Relaxed crystal structures

ZnTiNb2O8 (P2), relaxed in r2SCAN+rVV10:
{"group": "P2", "cell": {"a": 4.691, "b": 5.659, "c": 4.946, "beta": 91.59}, "sites": [["Zn", "1a", 0, 0, 0], ["Ti", "1c", 0.5, 0.4736, 0], ["Nb", "1b", 0, 0.6163, 0.5], ["Nb", "1d", 0.5, 0.1095, 0.5], ["O", "2e", 0.2255, 0.9114, 0.339], ["O", "2e", 0.2431, 0.6802, 0.8197], ["O", "2e", 0.263, 0.42, 0.3188], ["O", "2e", 0.2893, 0.203, 0.8137]]}

CsNbSBr4 (C2), relaxed in r2SCAN+rVV10:
{"group": "C2", "cell": {"a": 11.919, "b": 5.409, "c": 7.453, "beta": 110.03}, "sites": [["Cs", "2a", 0, 0, 0], ["Nb", "2b", 0, 0.4113, 0.5], ["S", "2b", 0, 0.0142, 0.5], ["Br", "4c", 0.152, 0.5076, 0.3429], ["Br", "4c", 0.1605, 0.5091, 0.8207]]}

Ba3HfNb4O15 (P4bm), relaxed in r2SCAN+rVV10:
{"group": "P4bm", "cell": {"a": 12.623, "c": 4.043}, "sites": [["Ba", "2a", 0, 0, 0], ["Ba", "4c", 0.1686, 0.6686, -0.0069], ["Hf", "2b", 0.5, 0, 0.4804], ["Nb", "8d", 0.0757, 0.2138, 0.518], ["O", "2b", 0.5, 0, 0.9795], ["O", "4c", 0.2812, 0.7812, 0.4799], ["O", "8d", 0.0103, 0.6638, 0.478], ["O", "8d", 0.0668, 0.8621, 0.481], ["O", "8d", 0.0811, 0.2059, 0.9795]]}

KNbWO6 (Ima2), relaxed in r2SCAN+rVV10:
{"group": "Ima2", "cell": {"a": 7.313, "b": 10.188, "c": 7.549}, "sites": [["K", "4b", 0.25, 0.162, 0], ["Nb", "4a", 0, 0, 0.3871], ["W", "4b", 0.25, 0.7521, 0.6585], ["O", "4b", 0.25, 0.0677, 0.3625], ["O", "4b", 0.25, 0.6821, 0.375], ["O", "8c", 0.0672, 0.6289, 0.6856], ["O", "8c", 0.069, 0.6299, 0.0555]]}
